Relaxed structures: Im-3m Li(110) on Fm-3m Ca(111)

19 cells of Li(110) on 12 of Ca(111), with [2-21] along [2-31]; the film is strained by −0.2% and −0.9% in the plane and +0.3% along its normal. The learned potential PET-MAD placed the film on the substrate, for up to three pairs of terminations. DFT then relaxed up to 6 Å on each side of the interface, with the rest of the substrate held and the rest of the film rigid, and the same atoms of each slab alone.

The interface (Ca48Li95), relaxed in r2SCAN+rVV10:
143
Lattice="-1.964 10.2052 0 -15.7119 0 0 0 0 35.84" pbc="T T F"
Ca -11.785 0.012 6.887
Ca -7.857 0.012 6.887
Ca -3.929 0.012 6.887
Ca -0.001 0.012 6.887
Ca -13.749 3.413 6.887
Ca -9.821 3.413 6.887
Ca -5.893 3.413 6.887
Ca -1.965 3.413 6.887
Ca -15.713 6.815 6.887
Ca -11.785 6.815 6.887
Ca -7.857 6.815 6.887
Ca -3.929 6.815 6.887
Ca -13.746 1.136 10.029
Ca -9.818 1.136 10.029
Ca -5.89 1.136 10.029
Ca -1.962 1.136 10.029
Ca -15.71 4.538 10.029
Ca -11.782 4.538 10.029
Ca -7.854 4.538 10.029
Ca -3.926 4.538 10.029
Ca -13.746 7.94 10.029
Ca -9.818 7.94 10.029
Ca -5.89 7.94 10.029
Ca -1.962 7.94 10.029
Ca -15.72 2.258 13.249
Ca -11.787 2.267 13.218
Ca -7.857 2.273 13.206
Ca -3.935 2.27 13.225
Ca -13.739 5.68 13.214
Ca -9.817 5.68 13.202
Ca -5.887 5.671 13.206
Ca -1.949 5.661 13.22
Ca -11.791 9.083 13.224
Ca -7.853 9.075 13.214
Ca -3.916 9.081 13.245
Ca -15.718 9.084 13.26
Ca -7.843 0.015 16.407
Ca -13.753 3.443 16.399
Ca -9.827 3.434 16.377
Ca -5.928 3.407 16.416
Ca -15.676 6.81 16.436
Ca -11.736 6.827 16.415
Ca -7.837 6.798 16.394
Ca -3.916 6.784 16.391
Ca -5.904 10.196 16.436
Ca -11.756 0.024 16.488
Ca -2.004 3.403 16.456
Ca -15.706 0.015 16.586
Li -8.07 3.967 19.234
Li -11.653 4.425 19.184
Li -2.502 5.544 19.25
Li -5.954 6.066 19.222
Li -7.436 8.783 19.246
Li -6.682 1.307 19.282
Li -10.187 1.678 19.256
Li -4.483 3.432 19.345
Li -14.992 4.939 19.257
Li -9.579 6.556 19.273
Li -13.137 7.125 19.333
Li -3.992 8.369 19.297
Li -10.972 9.172 19.317
Li -13.571 2.123 19.356
Li -16.432 7.788 19.412
Li -3.238 0.828 19.462
Li -1.092 2.761 19.453
Li -14.346 9.73 19.577
Li -15.663 0.173 19.746
Li -9.847 4.192 21.726
Li -7.755 6.332 21.734
Li -5.069 0.975 21.818
Li -8.475 1.509 21.762
Li -11.884 2.026 21.794
Li -2.954 3.116 21.834
Li -6.388 3.66 21.755
Li -13.264 4.713 21.754
Li -16.635 5.262 21.788
Li -4.312 5.801 21.754
Li -11.226 6.863 21.767
Li -14.623 7.407 21.847
Li -5.7 8.491 21.771
Li -9.123 9.015 21.762
Li -1.697 0.438 21.95
Li -15.266 2.554 21.877
Li -2.311 7.963 21.852
Li -12.512 9.55 21.855
Li -15.91 10.083 21.977
Li -15.667 0.16 24.266
Li -3.366 0.698 24.266
Li -6.777 1.235 24.266
Li -10.188 1.772 24.266
Li -13.6 2.309 24.266
Li -1.299 2.846 24.266
Li -4.71 3.383 24.266
Li -8.121 3.92 24.266
Li -11.532 4.457 24.266
Li -14.943 4.994 24.266
Li -2.643 5.532 24.266
Li -6.054 6.069 24.266
Li -9.465 6.606 24.266
Li -12.876 7.143 24.266
Li -16.287 7.68 24.266
Li -3.986 8.217 24.266
Li -7.397 8.754 24.266
Li -10.809 9.291 24.266
Li -14.22 9.828 24.266
Li -1.663 0.417 26.688
Li -5.075 0.954 26.688
Li -8.486 1.491 26.688
Li -11.897 2.028 26.688
Li -15.308 2.565 26.688
Li -3.007 3.102 26.688
Li -6.418 3.639 26.688
Li -9.83 4.177 26.688
Li -13.241 4.714 26.688
Li -16.652 5.251 26.688
Li -4.351 5.788 26.688
Li -7.762 6.325 26.688
Li -11.173 6.862 26.688
Li -14.584 7.399 26.688
Li -2.284 7.936 26.688
Li -5.695 8.473 26.688
Li -9.106 9.011 26.688
Li -12.517 9.548 26.688
Li -15.928 10.085 26.688
Li -15.673 0.16 29.056
Li -3.372 0.698 29.056
Li -6.783 1.235 29.056
Li -10.195 1.772 29.056
Li -13.606 2.309 29.056
Li -1.305 2.846 29.056
Li -4.716 3.383 29.056
Li -8.127 3.92 29.056
Li -11.539 4.457 29.056
Li -14.95 4.994 29.056
Li -2.649 5.532 29.056
Li -6.06 6.069 29.056
Li -9.471 6.606 29.056
Li -12.882 7.143 29.056
Li -16.293 7.68 29.056
Li -3.993 8.217 29.056
Li -7.404 8.754 29.056
Li -10.815 9.291 29.056
Li -14.226 9.828 29.056

The strained slab of Im-3m Li(110) alone (Li95), relaxed in r2SCAN+rVV10:
95
Lattice="-1.964 10.2052 0 -15.7119 0 0 0 0 23.04" pbc="T T F"
Li -15.671 0.155 6.733
Li -3.37 0.692 6.733
Li -6.782 1.229 6.733
Li -10.193 1.766 6.733
Li -13.604 2.303 6.733
Li -1.303 2.84 6.733
Li -4.714 3.377 6.733
Li -8.125 3.915 6.733
Li -11.536 4.452 6.733
Li -14.947 4.989 6.733
Li -2.647 5.526 6.733
Li -6.058 6.063 6.733
Li -9.469 6.6 6.733
Li -12.88 7.137 6.733
Li -16.291 7.674 6.733
Li -3.99 8.211 6.733
Li -7.402 8.749 6.733
Li -10.813 9.286 6.733
Li -14.224 9.823 6.733
Li -1.661 0.414 9.1
Li -5.072 0.951 9.1
Li -8.483 1.488 9.1
Li -11.894 2.025 9.1
Li -15.305 2.563 9.1
Li -3.005 3.1 9.1
Li -6.416 3.637 9.1
Li -9.827 4.174 9.1
Li -13.238 4.711 9.1
Li -16.649 5.248 9.1
Li -4.348 5.785 9.1
Li -7.759 6.322 9.1
Li -11.171 6.86 9.1
Li -14.582 7.397 9.1
Li -2.281 7.934 9.1
Li -5.692 8.471 9.1
Li -9.103 9.008 9.1
Li -12.514 9.545 9.1
Li -15.925 10.082 9.1
Li -15.665 0.153 11.517
Li -3.364 0.691 11.517
Li -6.775 1.228 11.517
Li -10.186 1.765 11.517
Li -13.597 2.302 11.517
Li -1.296 2.839 11.517
Li -4.708 3.376 11.517
Li -8.119 3.913 11.517
Li -11.53 4.451 11.517
Li -14.941 4.988 11.517
Li -2.64 5.525 11.517
Li -6.051 6.062 11.517
Li -9.463 6.599 11.517
Li -12.874 7.136 11.517
Li -16.285 7.673 11.517
Li -3.984 8.21 11.517
Li -7.395 8.747 11.517
Li -10.806 9.284 11.517
Li -14.217 9.822 11.517
Li -1.661 0.41 13.939
Li -5.072 0.947 13.939
Li -8.483 1.484 13.939
Li -11.895 2.021 13.939
Li -15.306 2.558 13.939
Li -3.005 3.096 13.939
Li -6.416 3.633 13.939
Li -9.827 4.17 13.939
Li -13.238 4.707 13.939
Li -16.65 5.244 13.939
Li -4.349 5.781 13.939
Li -7.76 6.318 13.939
Li -11.171 6.855 13.939
Li -14.582 7.393 13.939
Li -2.281 7.93 13.939
Li -5.693 8.467 13.939
Li -9.104 9.004 13.939
Li -12.515 9.541 13.939
Li -15.926 10.078 13.939
Li -15.671 0.154 16.306
Li -3.37 0.691 16.306
Li -6.781 1.228 16.306
Li -10.192 1.765 16.306
Li -13.604 2.302 16.306
Li -1.303 2.839 16.306
Li -4.714 3.376 16.306
Li -8.125 3.913 16.306
Li -11.536 4.451 16.306
Li -14.947 4.988 16.306
Li -2.647 5.525 16.306
Li -6.058 6.062 16.306
Li -9.469 6.599 16.306
Li -12.88 7.136 16.306
Li -16.291 7.673 16.306
Li -3.99 8.21 16.306
Li -7.401 8.747 16.306
Li -10.813 9.284 16.306
Li -14.224 9.822 16.306
